Relaxed crystal structures

SmPS4 (I41/acd), relaxed in r2SCAN:
{"group": "I4_1/acd", "origin": 2, "cell": {"a": 10.864, "c": 19.29}, "sites": [["Sm", "8a", 0, 0.25, 0.375], ["Sm", "8b", 0, 0.25, 0.125], ["P", "16e", 0.0377, 0, 0.25], ["S", "32g", 0.0665, 0.0027, 0.8378], ["S", "32g", 0.0906, 0.1132, 0.0024]]}

LaPS4 (I41/acd), relaxed in r2SCAN:
{"group": "I4_1/acd", "origin": 2, "cell": {"a": 11.111, "c": 19.61}, "sites": [["La", "8a", 0, 0.25, 0.375], ["La", "8b", 0, 0.25, 0.125], ["P", "16e", 0.0361, 0, 0.25], ["S", "32g", 0.068, 0.0016, 0.8358], ["S", "32g", 0.0957, 0.1143, 0.0016]]}

LaO(NO3) (Pcca), relaxed in r2SCAN:
{"group": "Pcca", "cell": {"a": 5.831, "b": 9.209, "c": 5.832}, "sites": [["La", "4c", 0, 0.8673, 0.25], ["N", "4c", 0, 0.3668, 0.25], ["O", "4d", 0.25, 0, 0.0106], ["O", "4c", 0, 0.4972, 0.25], ["O", "8f", 0.1304, 0.2933, 0.3831]]}

AcO(NO3) (P-62c), relaxed in r2SCAN:
{"group": "P-62c", "cell": {"a": 7.216, "c": 11.271}, "sites": [["Ac", "6g", 0.3349, 0, 0], ["N", "6h", 0.3273, 0.2803, 0.25], ["O", "2a", 0, 0, 0], ["O", "4f", "1/3", "2/3", 0.9785], ["O", "6h", 0.3253, 0.1057, 0.25], ["O", "12i", 0.3281, 0.3673, 0.1541]]}

LaO(NO3) (P-62c), relaxed in r2SCAN:
{"group": "P-62c", "cell": {"a": 6.954, "c": 11.113}, "sites": [["La", "6g", 0.3358, 0, 0], ["N", "6h", 0.3271, 0.2903, 0.25], ["O", "2a", 0, 0, 0], ["O", "4f", "1/3", "2/3", 0.9731], ["O", "6h", 0.3248, 0.1097, 0.25], ["O", "12i", 0.3279, 0.381, 0.1529]]}

LaO(NO3) (Amm2), relaxed in r2SCAN:
{"group": "Amm2", "cell": {"a": 5.547, "b": 4.05, "c": 7.034}, "sites": [["La", "2a", 0, 0, 0], ["N", "2b", 0.5, 0, 0.2446], ["O", "2a", 0, 0, 0.6632], ["O", "2b", 0.5, 0, 0.0665], ["O", "4c", 0.3039, 0, 0.3316]]}

PrO(NO3) (P-62c), relaxed in r2SCAN:
{"group": "P-62c", "cell": {"a": 6.906, "c": 10.956}, "sites": [["Pr", "6g", 0.3363, 0, 0], ["N", "6h", 0.3256, 0.2938, 0.25], ["O", "2a", 0, 0, 0], ["O", "4f", "1/3", "2/3", 0.9686], ["O", "6h", 0.3228, 0.1117, 0.25], ["O", "12i", 0.3268, 0.3856, 0.1515]]}

LaO(NO3) (P-62m), relaxed in r2SCAN:
{"group": "P-62m", "cell": {"a": 7.009, "c": 5.551}, "sites": [["La", "3f", 0.3307, 0, 0], ["N", "3g", 0.5993, 0, 0.5], ["O", "1a", 0, 0, 0], ["O", "2c", "1/3", "2/3", 0], ["O", "3g", 0.42, 0, 0.5], ["O", "6i", 0.6869, 0, 0.3049]]}

LaO(NO3) (R32), relaxed in r2SCAN:
{"group": "R32", "cell": {"a": 6.952, "c": 16.668}, "sites": [["La", "9d", 0.3355, 0, 0], ["N", "9e", 0.6266, 0, 0.5], ["O", "3a", 0, 0, 0], ["O", "6c", 0, 0, 0.3151], ["O", "9e", 0.4471, 0, 0.5], ["O", "18f", 0.7131, -0.0079, 0.5647]]}
